Relaxed structures: amorphous SiO2/HfO2 with an oxide layer of 50% Ac and 50% Sm

Each slab has the added oxide between SiO2 below and HfO2 above. Learned potentials melted, quenched and relaxed it. DFT then relaxed only its middle, for up to 12 steps.

A slab (Ac4Hf24O108Si24Sm4), relaxed in r2SCAN:
164
Lattice="10.5 0 0 0 10.5 0 0 0 29" pbc="T T F"
O 8.038 7.598 5.091
O 9.515 9.741 5.114
O 1.297 8.131 5.176
O 1.598 0.231 5.341
O 1.614 5.299 5.294
O 8.597 4.931 5.476
O 2.584 2.646 5.59
O 6.602 9.758 5.57
Si 8.099 9.102 5.721
Si 0.568 9.525 5.674
Si 1.216 6.733 6.017
O 4.185 0.449 6.052
O 0.085 3.268 6.088
Si 1.607 3.85 6.098
Si 8.619 6.443 6.055
Si 2.69 1.112 6.173
O 10.165 6.702 6.457
Si 9.147 3.828 6.552
O 7.977 2.748 6.718
Si 5.559 10.349 6.71
O 8.351 9.051 7.333
O 0.426 9.484 7.3
O 7.773 6.522 7.428
O 2.138 6.81 7.352
O 6.371 1.012 7.457
O 2.039 4.202 7.617
O 2.243 1.185 7.743
O 9.152 0.88 7.918
Si 7.746 1.691 7.913
O 5.19 9.317 7.941
O 9.245 4.48 8.06
Si 9.56 9.828 8.088
Si 2.451 5.575 8.365
Si 8.066 5.465 8.608
O 4.051 5.562 8.61
O 6.657 4.666 8.687
O 4.265 2.931 8.895
Si 3.112 1.692 9.067
Si 5.054 4.375 9.189
O 7.449 2.228 9.406
O 9.621 9.085 9.518
Si 4.991 9.727 9.485
O 3.893 0.389 9.591
O 1.71 5.612 9.812
O 8.45 6.486 9.901
O 6.357 10.383 10.029
O 1.976 1.933 10.168
O 4.638 8.4 10.318
Si 9.209 7.913 10.541
Si 6.947 1.261 10.611
O 5.308 4.537 10.799
Si 1.643 4.908 11.288
O 8.216 0.808 11.436
O 10.448 7.359 11.362
O 5.856 2.046 11.532
O 0.535 3.694 11.474
O 8.003 8.516 11.508
Si 1.794 2.591 11.645
O 2.883 3.869 11.594
O 2.414 8.322 11.718
Sm 6.711 6.405 11.774
Si 4.032 8.311 11.867
Si 5.8 3.595 12.097
Si 8.384 9.989 12.381
O 7.226 4.244 12.452
O 1.661 5.95 12.514
O 4.665 6.95 12.482
Si 1.181 7.534 12.462
O 9.933 9.869 12.525
O 4.665 9.498 12.729
O 1.979 1.663 12.917
O 4.897 3.597 13.404
O 7.394 10.243 13.643
O 7.188 6.577 13.805
O 0.894 8.09 13.893
Ac 4.62 1.103 14.006
Sm 0.783 10.361 14.156
Ac 5.612 8.043 14.787
Sm 7.529 4.653 14.947
Ac 3.138 4.813 14.908
O 2.985 10.164 14.911
O 3.271 7.152 15.19
O 9.747 1.106 15.363
O 6.996 2.324 15.479
Hf 7.92 0.454 15.595
O 0.921 4.322 15.602
O 8.07 8.811 15.714
O 4.13 2.55 16.043
O 5.712 5.536 16.033
O 5.792 0.057 16.078
O 8.882 6.132 16.091
Hf 2.693 8.723 16.223
O 0.76 9.415 16.291
Si 8.505 7.59 16.631
Ac 1.065 2.257 16.953
Hf 5.703 2.314 17.133
O 4.552 8.437 17.17
Sm 0.477 5.664 17.46
O 7.651 0.383 17.697
O 7.404 4.067 17.67
O 2.414 4.412 17.677
O 9.674 7.922 17.716
O 2.417 0.047 17.816
O 7.215 7.461 17.753
O 1.915 7.664 17.94
Hf 6.041 5.54 18.02
Hf 5.882 9.623 18.105
O 10.13 3.635 18.279
Hf 0.623 9.419 18.331
O 10.3 0.765 18.513
O 5.076 0.961 18.543
O 5.028 3.743 18.462
O 4.484 6.107 19.137
Hf 8.579 4.104 19.369
Hf 3.273 4.263 19.388
O 9.666 5.907 19.415
Hf 3.346 0.464 19.497
Hf 8.604 0.457 19.493
Hf 8.559 7.528 19.532
Hf 3.229 7.595 19.484
O 4.521 9.223 19.62
O 2.49 2.34 19.769
O 7.194 9.345 19.825
O 7.742 2.283 19.93
O 7.179 5.779 19.868
O 9.728 9.178 19.852
O 2.086 5.865 20.004
O 1.969 9.346 19.997
O 3.226 0.566 21.603
O 8.477 0.565 21.607
O 3.224 4.066 21.605
O 8.476 4.065 21.609
O 3.226 7.565 21.602
O 8.478 7.564 21.608
O 0.698 0.565 21.796
O 5.948 0.566 21.8
O 0.696 4.066 21.8
O 5.946 4.063 21.799
O 0.697 7.566 21.799
O 5.95 7.564 21.799
Hf 1.812 2.317 22.087
Hf 7.064 2.315 22.092
Hf 1.812 5.817 22.086
Hf 7.063 5.813 22.09
Hf 1.813 9.315 22.084
Hf 7.064 9.315 22.089
Hf 4.476 0.563 23.189
Hf 9.729 0.564 23.19
Hf 4.475 4.063 23.19
Hf 9.726 4.064 23.193
Hf 4.477 7.564 23.186
Hf 9.727 7.565 23.192
O 0.374 2.313 23.613
O 3.181 2.317 23.561
O 5.623 2.314 23.616
O 8.433 2.317 23.567
O 0.374 5.816 23.614
O 3.18 5.82 23.56
O 5.621 5.813 23.612
O 8.431 5.816 23.566
O 0.375 9.315 23.612
O 3.182 9.318 23.559
O 5.623 9.313 23.612
O 8.432 9.318 23.565

A slab (Ac4Hf24O108Si24Sm4), relaxed in r2SCAN:
164
Lattice="10.5 0 0 0 10.5 0 0 0 30" pbc="T T F"
O 6.117 7.909 5.449
O 3.55 8.438 5.387
O 8.722 7.001 5.62
O 0.806 8.001 5.582
O 2.307 5.9 5.829
O 5.354 0.035 6.046
Si 2.321 7.546 6.009
O 6.654 5.325 6.09
Si 4.986 8.916 6.074
Si 7.18 6.887 6.179
O 6.625 2.439 6.451
Si 10.06 7.42 6.486
O 7.717 10.283 6.915
Si 6.469 0.862 6.971
O 0.992 3.598 7.022
Si 6.401 3.985 7.032
Si 1.484 5.181 7.077
O 0.138 6.085 7.247
O 9.618 8.591 7.538
O 4.889 4.062 7.602
O 2.421 7.739 7.624
O 7.299 7.582 7.665
O 4.834 8.659 7.68
Si 8.091 9.01 7.902
O 7.447 4.266 8.231
O 2.571 5.163 8.303
Si 1.266 2.675 8.357
O 0.709 1.144 8.47
O 2.889 2.609 8.548
Si 3.432 8.661 8.474
O 2.777 10.134 8.467
O 6.251 1.048 8.596
Si 3.678 4.028 8.668
Si 1.62 0.177 9.449
O 7.607 9.417 9.387
O 0.806 3.452 9.707
Si 7.855 4.398 9.763
Si 6.816 0.224 9.943
O 3.693 8.058 9.93
O 8.653 3.048 10.054
O 4.053 4.617 10.124
O 8.844 5.622 10.118
O 0.777 9.638 10.339
O 2.383 1.111 10.526
O 6.528 4.476 10.701
O 7.928 0.832 10.938
O 0.202 7.243 10.983
O 5.581 10.443 10.99
Si 0.689 3.257 11.284
Si 5.071 4.125 11.292
Si 8.59 2.203 11.442
O 4.628 2.554 11.418
Si 9.761 6.016 11.411
Si 3.201 1.808 11.682
Si 0.699 8.657 11.663
O 10.204 2.078 11.787
O 0.284 4.725 11.856
Sm 3.889 7.167 11.857
O 2.103 2.96 12.163
O 2.151 8.323 12.361
Si 5.151 0.046 12.562
O 7.783 2.967 12.55
O 4.757 5.026 12.566
O 3.617 0.625 12.707
O 8.927 6.237 12.728
O 5.135 8.961 13.049
O 10.387 9.052 12.987
O 6.006 0.968 13.558
Sm 7.787 4.742 13.841
O 6.255 6.795 14.044
O 2.664 6.199 14.109
Si 5.854 8.304 14.429
Ac 1.216 4.135 14.48
O 9.46 3.38 14.632
Sm 1.113 7.941 14.552
O 5.928 3.486 14.691
Si 6 1.88 14.909
Sm 4.598 5.478 14.949
O 6.95 9.321 14.934
O 0.156 6.046 15.34
O 4.599 8.143 15.502
O 4.605 1.551 15.774
O 7.276 1.466 15.851
O 3.287 3.883 16.096
O 9.078 8.249 16.154
O 8.119 4.908 16.306
O 9.639 0.731 16.399
Hf 9.023 2.684 16.396
Hf 8.077 9.913 16.473
Si 4.203 2.737 16.827
O 0.464 3.072 16.848
Hf 9.384 6.465 16.786
O 1.284 8.639 16.81
O 5.626 6.146 17.044
Ac 1.356 0.633 17.399
Hf 4.846 7.984 17.51
O 5.508 3.325 17.58
O 6.453 9.208 17.623
Hf 6.831 4.866 18.046
O 3.28 2.182 18.056
O 0.319 6.322 18.235
O 3.447 9.295 18.195
O 8.208 3.169 18.342
O 3.215 6.591 18.43
Ac 1.781 4.312 18.511
O 8.196 6.329 18.554
O 8.707 9.809 18.622
Hf 1.597 7.96 18.657
O 1.354 9.863 19.431
O 10.481 1.458 19.509
O 5.371 7.989 19.645
Hf 6.912 9.404 19.63
O 5.63 5.05 19.68
O 5.433 0.227 19.902
O 10.466 4.43 20.046
Ac 4.95 2.619 20.11
Hf 9.152 2.833 20.136
O 0.026 7.959 20.116
Hf 9.414 6.214 20.158
Hf 3.611 9.863 20.161
Hf 9.92 10.008 20.213
Hf 4.222 6.304 20.254
O 3.069 4.638 20.599
O 8.145 0.952 20.683
O 2.98 1.119 20.722
O 8.059 4.572 20.732
O 2.855 7.98 20.666
O 8.037 8.155 20.724
O 4.095 2.818 22.324
O 9.344 2.815 22.323
O 4.096 6.307 22.323
O 9.344 6.312 22.322
O 4.098 9.808 22.318
O 9.35 9.81 22.322
O 1.565 2.811 22.514
O 6.815 2.812 22.517
O 1.566 6.31 22.514
O 6.816 6.31 22.519
O 1.57 9.811 22.521
O 6.821 9.809 22.511
Hf 2.682 1.062 22.803
Hf 7.933 1.062 22.799
Hf 2.685 4.561 22.805
Hf 7.934 4.561 22.805
Hf 2.685 8.059 22.801
Hf 7.937 8.06 22.805
Hf 0.096 2.811 23.908
Hf 5.347 2.811 23.91
Hf 0.098 6.31 23.908
Hf 5.347 6.309 23.911
Hf 0.097 9.81 23.91
Hf 5.35 9.808 23.903
O 1.241 1.062 24.332
O 4.05 1.063 24.274
O 6.492 1.058 24.324
O 9.298 1.064 24.276
O 1.245 4.558 24.331
O 4.051 4.568 24.284
O 6.496 4.557 24.335
O 9.302 4.568 24.281
O 1.247 8.058 24.331
O 4.054 8.061 24.273
O 6.497 8.062 24.331
O 9.304 8.063 24.28

A slab (Ac4Hf24O108Si24Sm4), relaxed in r2SCAN:
164
Lattice="10.5 0 0 0 10.5 0 0 0 29" pbc="T T F"
O 10.174 3.996 5.13
O 0.719 6.55 5.198
O 10.313 9.225 5.29
O 7.575 3.194 5.432
O 9.475 1.37 5.521
O 2.319 4.42 5.508
O 6.128 1.006 5.608
Si 9.132 2.937 5.838
O 4.923 3.544 5.782
Si 0.816 5 5.762
Si 0.765 8.012 5.901
O 2.261 8.677 5.961
Si 6.217 2.586 6.109
O 4.152 6.164 6.05
Si 10.264 0.127 6.175
O 5.412 8.695 6.184
Si 3.755 4.588 6.281
O 3.888 0.28 6.361
O 1.303 0.606 6.391
Si 5.433 10.312 6.502
Si 2.505 10.096 6.763
Si 4.936 7.294 6.927
O 9.269 3.171 7.442
O 0.504 5.069 7.36
O 6.242 6.45 7.374
O 0.287 7.834 7.446
O 9.679 10.195 7.637
O 6.409 2.52 7.734
O 3.454 4.271 7.845
O 8.171 8.088 7.795
O 6.099 10.469 7.985
Si 9.75 4.507 8.227
O 4.032 7.667 8.231
Si 9.619 8.668 8.195
O 8.523 5.543 8.354
Si 7.463 6.754 8.367
O 2.544 9.824 8.356
Si 6.594 1.3 8.795
Si 3.128 3.998 9.348
Si 3.299 8.717 9.26
O 2.292 2.61 9.549
O 10.254 4.244 9.738
O 2.338 5.339 9.728
O 5.344 1.674 9.802
O 6.834 6.831 9.844
O 9.82 8.391 9.76
O 7.814 1.177 9.859
O 2.194 7.902 10.136
O 4.407 3.985 10.327
O 4.282 9.45 10.312
Si 2.353 6.467 10.853
Si 4.854 2.586 11.039
Si 1.992 2.016 11.062
O 1.285 0.633 11.34
Si 0.235 4.468 11.267
Si 9.394 8.491 11.31
Si 6.86 7.001 11.44
Si 7.677 0.64 11.453
O 8.423 9.722 11.463
O 1.011 5.929 11.643
Si 5.066 9.547 11.737
O 6.113 0.279 11.796
O 3.497 1.954 11.767
O 1.202 3.278 11.755
O 3.644 6.596 11.796
O 8.448 7.189 11.813
O 6.009 8.262 11.845
O 5.79 2.921 12.266
O 9.513 4.667 12.258
O 6.14 5.806 12.3
O 0.109 8.459 12.316
O 8.332 1.505 12.642
Si 4.628 6.121 13.034
O 4.07 9.624 13.006
Sm 7.701 3.697 13.104
Sm 1.727 9.886 13.185
Sm 10.201 6.498 13.608
O 3.9 4.863 13.73
O 4.697 7.25 14.182
Ac 4.372 2.633 14.53
O 1.387 8.046 14.612
O 2.971 0.517 14.8
O 7.363 5.283 14.785
O 6.557 9.215 14.755
O 6.743 2.467 14.851
O 9.132 3.35 15.045
O 9.082 7.794 14.97
Ac 8.128 0.567 15.208
Hf 4.656 9.426 15.169
O 0.573 5.474 15.429
O 0.322 10.495 15.458
O 1.48 2.813 15.724
Ac 2.84 6.316 15.77
Sm 7.098 7.264 15.818
O 5.354 0.533 16.131
Hf 10.488 8.58 16.105
Hf 7.356 3.843 16.218
O 5.334 4.197 16.313
Hf 10.474 3.89 16.386
Hf 1.847 0.964 16.476
O 4.79 7.964 16.63
O 8.708 2.319 17.237
O 8.839 9.342 17.243
O 8.564 5.155 17.314
O 3.106 10.046 17.264
O 1.094 7.653 17.373
O 3.295 2.287 17.605
O 3.741 5.722 17.848
Hf 4.817 0.607 18.135
O 7.046 7.382 18.171
O 0.901 0.875 18.264
O 5.926 2.28 18.305
Hf 4.734 3.894 18.267
O 0.618 3.471 18.454
Hf 4.979 7.112 18.489
O 6.077 9.731 18.789
Hf 9.5 2.194 18.995
O 6.051 5.264 19.032
Hf 7.959 9.189 19.078
Hf 8.005 5.745 19.227
Ac 1.724 9.053 19.211
Hf 2.179 2.356 19.35
O 8.959 0.399 19.741
O 3.433 0.67 19.743
O 3.497 3.798 19.809
O 8.81 3.948 19.793
O 8.956 7.498 19.793
O 3.757 7.783 19.795
O 2.335 2.265 21.453
O 7.586 2.267 21.457
O 2.327 5.75 21.456
O 7.577 5.751 21.458
O 2.334 9.254 21.455
O 7.586 9.254 21.456
O 10.11 2.256 21.648
O 10.11 9.251 21.644
O 4.861 2.26 21.65
O 4.853 5.759 21.657
O 10.104 5.753 21.652
O 4.856 9.255 21.651
Hf 3.745 0.509 21.939
Hf 8.996 0.503 21.938
Hf 3.74 4.007 21.943
Hf 8.986 4.003 21.943
Hf 3.74 7.506 21.943
Hf 8.992 7.502 21.94
Hf 1.077 2.256 23.035
Hf 6.328 2.259 23.04
Hf 1.072 5.751 23.039
Hf 6.324 5.756 23.043
Hf 1.076 9.251 23.035
Hf 6.326 9.256 23.037
O 2.368 0.508 23.404
O 7.619 0.508 23.404
O 2.364 4.005 23.413
O 7.613 4.007 23.419
O 2.364 7.504 23.41
O 7.616 7.504 23.409
O 5.179 0.507 23.465
O 10.429 0.501 23.463
O 5.173 4.007 23.472
O 10.422 4.003 23.469
O 5.175 7.511 23.473
O 10.425 7.504 23.468

A slab (Ac4Hf24O108Si24Sm4), relaxed in r2SCAN:
164
Lattice="10.5 0 0 0 10.5 0 0 0 30" pbc="T T F"
O 3.506 0.895 5.304
O 6.03 0.002 5.431
O 8.492 1.073 5.532
O 0.724 1.404 5.454
O 3.828 8.836 5.743
Si 4.524 10.298 5.967
Si 2.151 1.126 6.187
Si 9.848 1.529 6.311
O 1.508 7.546 6.304
Si 7.138 0.727 6.377
O 4.62 3.964 6.416
O 7.426 4.479 6.36
O 1.972 4.996 6.513
O 9.909 5.659 6.595
O 9.697 3.078 6.718
Si 2.565 8.672 6.787
O 6.497 2.115 6.948
O 1.912 10.171 6.909
Si 6.124 3.7 7.019
Si 0.924 6.165 6.979
O 2.488 2.455 7.083
Si 3.104 3.962 7.083
Si 8.919 4.444 7.066
O 4.598 0.019 7.605
O 9.974 0.565 7.625
O 7.571 10.186 7.561
O 3.237 8.404 8.262
Si 8.942 10.105 8.443
O 3.309 4.565 8.549
O 0.801 6.593 8.548
O 6.092 4.233 8.563
O 7.554 6.576 8.588
O 8.658 4.427 8.685
O 9.435 8.549 8.677
Si 4.135 9.627 8.89
Si 2.033 5.438 9.343
Si 6.532 5.521 9.371
O 5.3 6.535 9.63
Si 8.53 7.423 9.583
O 0.831 4.396 9.689
O 5.443 9.202 9.702
O 3.253 0.142 9.764
Si 9.732 4.698 9.886
O 8.941 0.193 9.982
O 9.458 6.267 10.313
Si 5.706 7.837 10.506
O 2.738 5.975 10.695
O 7.363 7.926 10.699
O 9.36 3.451 10.815
O 0.981 0.482 10.909
O 6.981 5.016 10.855
Si 2.59 0.706 11.169
Si 9.97 0.131 11.269
O 2.912 2.285 11.438
O 4.571 7.762 11.687
Si 3.088 7.068 11.915
O 1.743 7.979 11.881
O 9.883 9.13 11.911
O 9.449 1.281 12.336
Si 9.092 2.848 12.261
Si 6.746 4.485 12.371
O 3.314 10.415 12.352
O 7.481 2.988 12.525
Si 0.366 8.113 12.735
Ac 5.267 1.166 12.825
O 5.239 4.239 12.773
Sm 2.962 3.908 13.014
O 10.147 6.647 12.974
O 9.88 3.916 13.227
O 7.706 5.442 13.338
O 3.142 6.264 13.301
Si 9.335 5.422 13.679
O 0.707 8.765 14.15
O 3.815 2.334 14.441
O 5.942 10.424 14.489
O 2.162 4.39 15.145
O 9.476 5.481 15.261
Si 1.101 9.242 15.647
Sm 3.333 6.42 15.657
O 0.957 0.353 15.843
O 2.658 8.775 16.001
Hf 3.387 3.098 16.201
O 4.697 4.593 16.426
Ac 4.99 10 16.447
O 5.223 7.512 16.627
Ac 6.884 5.798 16.659
O 0.205 8.454 16.73
Hf 0.101 5.045 16.92
O 9.512 3.136 17.232
O 1.715 6.156 17.188
O 8.823 0.204 17.342
O 4.476 1.779 17.343
Hf 10.425 1.141 17.369
O 1.696 2.813 17.496
O 9.161 6.084 17.721
Sm 1.981 8.2 18.347
Ac 8.972 8.493 18.528
O 7.141 4.431 18.824
O 0.628 10.176 18.769
O 6.792 6.949 18.885
Sm 5.478 2.888 18.995
O 3.818 9.579 18.969
O 6.66 9.636 18.985
Hf 8.858 3.357 19.145
O 0.192 4.578 19.121
O 3.55 4.061 19.219
O 3.607 6.903 19.341
Hf 1.74 3.243 19.447
Hf 5.277 8.104 19.515
O 7.595 1.887 19.597
O 10.373 2.007 19.578
O 0.558 7.428 19.822
O 2.19 1.583 20.505
Hf 0.365 0.312 20.622
Hf 6.995 0.276 20.571
O 5.211 1.378 20.567
Hf 7.108 5.716 20.578
Hf 3.632 0.158 20.659
Hf 3.81 5.458 20.679
Hf 10.422 5.878 20.718
O 8.699 6.882 20.799
O 8.954 10 20.915
O 8.841 4.303 21.035
O 5.458 4.279 21.077
O 1.862 4.632 21.117
O 5.442 6.799 21.061
O 5.341 9.423 21.179
O 1.91 9.57 21.176
O 0.147 0.264 22.784
O 3.642 0.262 22.788
O 7.146 0.263 22.79
O 0.148 5.513 22.78
O 3.633 5.513 22.78
O 7.138 5.512 22.776
O 0.148 2.986 22.983
O 3.645 2.986 22.981
O 7.149 2.987 22.978
O 0.141 8.238 22.976
O 3.641 8.237 22.982
O 7.142 8.237 22.973
Hf 1.896 4.104 23.269
Hf 5.395 4.103 23.262
Hf 8.899 4.101 23.265
Hf 1.891 9.354 23.269
Hf 5.393 9.354 23.272
Hf 8.893 9.354 23.268
Hf 0.147 1.515 24.372
Hf 3.647 1.517 24.372
Hf 7.148 1.52 24.372
Hf 0.141 6.768 24.365
Hf 3.639 6.765 24.366
Hf 7.14 6.767 24.361
O 1.894 0.223 24.744
O 5.396 0.224 24.745
O 8.9 0.224 24.742
O 1.892 5.474 24.742
O 5.388 5.473 24.731
O 8.892 5.476 24.732
O 1.898 2.666 24.799
O 5.399 2.666 24.791
O 8.897 2.667 24.799
O 1.888 7.917 24.795
O 5.393 7.914 24.794
O 8.889 7.916 24.793

A slab (Ac4Hf24O108Si24Sm4), relaxed in r2SCAN:
164
Lattice="10.5 0 0 0 10.5 0 0 0 30" pbc="T T F"
O 4.682 3.587 5.471
O 5.248 6.187 5.548
O 3.889 1.062 5.555
O 7.399 4.626 5.583
O 4.439 8.883 5.645
O 2.062 2.992 5.907
O 0.279 1.008 5.987
Si 5.783 4.693 5.966
Si 3.622 2.554 6.194
O 9.86 3.636 6.159
O 8.658 9.953 6.244
O 9.553 6.292 6.317
Si 5.192 7.603 6.343
Si 4.602 10.347 6.352
O 6.201 0.14 6.52
Si 0.587 2.57 6.479
Si 8.778 4.847 6.483
O 6.732 8.081 6.62
O 0.325 8.695 6.754
Si 10.162 10.208 6.785
Si 7.301 9.563 7.022
Si 10.303 7.266 7.408
O 5.727 4.439 7.559
O 4.367 7.405 7.713
O 3.867 2.398 7.813
O 4.069 10.345 7.897
O 8.222 4.952 8.03
O 1.017 6.368 8.024
O 0.714 2.523 8.095
O 10.142 0.188 8.339
O 7.586 9.566 8.625
Si 6.739 4.906 8.716
O 9.318 7.638 8.652
Si 4.22 1.172 8.839
Si 10.347 1.604 9.106
Si 4.479 6.776 9.187
O 5.979 6.183 9.321
O 3.219 5.784 9.436
O 5.663 1.481 9.518
Si 1.622 6.137 9.485
Si 8.392 8.576 9.647
O 8.964 1.825 9.879
O 6.838 3.765 9.891
O 3.256 1.169 10.11
O 0.852 4.865 10.108
O 4.335 8.007 10.242
O 0.775 1.473 10.393
O 1.396 7.465 10.429
O 9.041 9.702 10.629
Si 6.293 2.433 10.697
O 7.63 7.605 10.708
Si 8.814 0.73 11.124
Si 2.16 1.596 11.202
O 7.337 1.328 11.501
Si 1.004 4.377 11.646
O 2.258 3.269 11.666
Si 4.535 7.821 11.84
O 5.496 2.907 12.002
O 5.348 6.365 12.016
Si 6.861 7.267 12.136
Si 1.516 7.485 12.054
O 10.252 3.723 12.337
O 1.345 5.865 12.428
O 5.855 8.617 12.395
O 2.043 0.719 12.486
O 3.058 7.842 12.53
O 9.663 0.594 12.553
O 0.402 8.431 12.774
O 7.771 6.514 13.166
Ac 4.094 4.323 13.479
Si 9.992 9.681 13.478
O 8.53 9.25 13.963
Ac 7.079 1.656 14.093
Sm 1.03 1.974 14.102
O 3.426 2.163 14.246
Ac 9.544 5.12 14.221
O 1.533 4.221 14.476
O 5.314 0.232 14.603
O 9.216 2.788 14.777
O 0.31 10.225 14.78
Si 4.004 0.94 15.153
O 6.013 3.671 15.153
O 2.834 10.422 15.613
O 3.688 4.896 15.911
Sm 8.153 8.954 16.194
Hf 1.497 9.211 16.442
O 4.366 1.777 16.547
O 1.281 2.333 16.472
Hf 1.786 4.268 16.468
O 10.363 4.886 16.521
O 7.403 1.047 16.612
O 10.234 8.172 16.558
Hf 4.962 3.673 16.82
O 7.63 6.968 17.009
O 2.681 7.723 16.995
Ac 9.458 2.462 17.159
O 2.998 3.618 18.107
Sm 9.964 6.476 18.162
O 1.482 10.203 18.166
O 5.081 5.191 18.302
O 8.25 9.871 18.304
Sm 3.117 1.375 18.434
O 8.337 4.745 18.411
O 1.616 5.626 18.433
Hf 6.75 0.868 18.503
Hf 3.413 6.666 18.518
O 4.953 10.38 18.47
O 5.5 2.599 18.702
Hf 6.849 6.269 18.684
O 5.308 7.603 18.999
O 0.116 3.016 19.322
O 8.055 2.114 19.392
O 10.495 8.142 19.627
O 8.063 7.336 19.775
O 2.983 8.076 19.842
Hf 1.628 4.129 19.964
Hf 8.739 3.828 20.123
Hf 4.79 3.92 20.076
Hf 4.812 9.238 20.059
Hf 8.724 9.173 20.084
Hf 1.412 9.41 20.063
O 3.159 2.763 20.407
O 3.379 5.401 20.436
O 6.729 10.211 20.449
O 3.223 0.015 20.519
O 6.728 4.892 20.487
O 10.26 0.01 20.597
O 10.294 5.2 20.554
O 1.512 4.045 22.189
O 5.011 4.045 22.188
O 8.506 4.047 22.191
O 1.521 9.295 22.185
O 5.023 9.295 22.19
O 8.517 9.297 22.186
O 1.514 1.324 22.379
O 5.015 1.323 22.386
O 8.514 1.327 22.383
O 1.515 6.574 22.383
O 5.017 6.574 22.385
O 8.516 6.574 22.384
Hf 3.264 0.21 22.669
Hf 6.765 0.21 22.672
Hf 10.264 0.212 22.665
Hf 3.265 5.461 22.67
Hf 6.764 5.459 22.673
Hf 10.264 5.461 22.672
Hf 1.512 2.796 23.772
Hf 5.011 2.798 23.774
Hf 8.511 2.797 23.776
Hf 1.518 8.048 23.771
Hf 5.02 8.047 23.775
Hf 8.518 8.048 23.773
O 3.26 4.095 24.146
O 6.755 4.092 24.149
O 10.257 4.092 24.145
O 3.269 9.346 24.146
O 6.771 9.344 24.148
O 10.268 9.343 24.138
O 6.763 1.65 24.2
O 10.264 1.649 24.196
O 3.259 1.652 24.195
O 3.267 6.904 24.195
O 6.769 6.9 24.2
O 10.269 6.901 24.199

A slab (Ac4Hf24O108Si24Sm4), relaxed in r2SCAN:
164
Lattice="10.5 0 0 0 10.5 0 0 0 29" pbc="T T F"
O 6.951 3.549 5.01
O 6.337 0.711 5.08
O 8.089 6.135 5.335
O 4.456 2.57 5.38
O 9.718 8.455 5.392
Si 6.037 2.273 5.521
O 1.895 8.942 5.544
O 7.079 8.586 5.562
O 0.237 0.528 5.687
Si 8.378 7.651 5.927
O 2.039 2.406 6.017
Si 7.242 4.876 5.982
Si 0.393 9.435 5.986
Si 6.135 9.835 6.001
O 3.613 6.975 6.071
O 4.548 9.423 6.051
O 5.799 5.492 6.376
Si 3.227 8.515 6.399
O 9.952 2.892 6.508
Si 0.662 1.818 6.593
Si 3.451 2.865 6.636
O 3.433 4.455 6.918
Si 4.321 5.8 6.942
O 6.229 2.314 7.119
O 8.01 4.345 7.327
O 8.595 7.397 7.515
O 6.647 10.227 7.498
O 0.296 9.447 7.599
Si 8.977 3.139 7.79
O 2.76 8.645 7.973
Si 6.831 1.205 8.119
O 3.767 2.085 8.053
O 0.946 1.65 8.204
O 8.358 1.677 8.222
O 4.397 6.359 8.438
Si 1.286 8.733 8.66
O 0.512 7.299 8.837
O 9.926 3.511 9.006
Si 9.354 7.229 8.977
O 5.892 1.212 9.416
Si 4.337 1.658 9.549
Si 0.715 2.669 9.485
O 8.982 5.809 9.675
O 3.341 0.478 10.005
O 1.704 3.883 9.96
Si 4.365 6.457 10.018
O 8.818 8.376 10.018
O 1.291 9.442 10.088
O 5.558 5.42 10.479
O 2.848 6.18 10.453
O 0.934 1.541 10.657
Si 1.952 0.224 10.797
O 4.708 7.861 10.767
O 4.434 2.623 10.876
Si 1.82 5.111 11.067
Si 9.371 5.083 11.102
O 9.682 3.574 11.438
O 0.358 5.815 11.456
Si 8.508 8.737 11.582
O 8.603 10.352 11.77
Si 6.337 5.277 11.876
O 6.938 8.438 11.949
O 7.941 5.462 11.96
O 6.493 1.444 12.197
Si 5.422 8.019 12.219
Si 5.209 2.433 12.325
O 2.066 0.083 12.365
O 2.454 4.536 12.424
O 5.946 3.906 12.625
O 9.418 7.915 12.618
Si 7.814 0.785 12.868
O 5.619 6.43 12.86
Ac 0.879 2.643 13.023
O 4.649 8.761 13.396
O 8.923 1.813 13.481
O 4.256 2.069 13.548
O 1.945 7.229 13.688
Hf 0.065 6.909 13.965
O 10.033 4.919 14.223
Sm 3.576 5.559 14.241
O 7.424 10.408 14.189
Sm 2.35 9.488 14.277
O 1.188 0.997 14.828
O 2.289 3.877 15.126
Ac 7.567 4.595 15.055
O 0.012 8.784 15.12
Sm 9.572 0.577 15.278
O 5.207 4.319 15.357
Ac 6.225 8.726 15.482
O 8.16 6.971 15.784
Ac 3.913 2.375 15.927
O 0.415 6.478 16.034
O 3.878 7.086 16.024
O 3.689 10.186 16.115
O 9.03 2.833 16.267
Sm 0.511 4.302 16.293
O 8.46 9.637 16.58
Hf 9.677 7.828 16.796
O 1.709 1.357 17.741
O 1.554 8.438 17.744
O 7.332 4.582 17.752
Hf 3.146 6.881 17.788
O 2.129 5.124 17.891
O 6.479 8.797 17.928
Hf 2.857 10.16 17.926
O 6.915 1.458 17.955
Hf 8.401 2.926 18.184
Hf 7.982 10.173 18.438
O 10.271 3.597 18.629
O 10.273 6.522 18.739
O 4.244 0.723 18.802
O 4.848 6.345 18.769
O 9.434 8.86 18.8
O 9.377 1.156 18.903
O 3.811 8.583 18.873
O 4.87 3.44 19.14
Hf 0.773 1.642 19.441
Hf 6.17 4.942 19.367
Hf 0.951 5.036 19.51
Hf 5.668 1.715 19.592
Hf 5.656 8.195 19.576
Hf 0.645 8.274 19.573
O 1.561 10.222 19.906
O 7.324 3.202 20.047
O 1.827 3.219 20.115
O 7.006 6.73 20.094
O 1.98 6.76 20.075
O 6.788 10.171 20.094
O 0.619 1.475 21.693
O 5.867 1.476 21.7
O 0.619 4.976 21.694
O 5.868 4.975 21.7
O 0.619 8.475 21.695
O 5.869 8.475 21.699
O 3.146 1.47 21.895
O 8.394 1.471 21.895
O 3.146 4.971 21.893
O 8.395 4.972 21.894
O 3.147 8.471 21.891
O 8.396 8.47 21.895
Hf 2.033 3.221 22.178
Hf 7.282 3.221 22.183
Hf 2.033 6.721 22.177
Hf 7.282 6.721 22.183
Hf 2.034 10.22 22.178
Hf 7.283 10.22 22.184
Hf 4.619 1.469 23.284
Hf 9.871 1.47 23.279
Hf 4.618 4.97 23.284
Hf 9.87 4.97 23.28
Hf 4.618 8.469 23.282
Hf 9.871 8.469 23.281
O 0.665 3.222 23.65
O 3.473 3.221 23.706
O 5.914 3.222 23.658
O 8.726 3.221 23.706
O 0.666 6.723 23.652
O 3.473 6.72 23.705
O 5.914 6.723 23.657
O 8.725 6.72 23.708
O 0.665 10.224 23.651
O 3.474 10.22 23.706
O 5.914 10.222 23.656
O 8.726 10.22 23.707
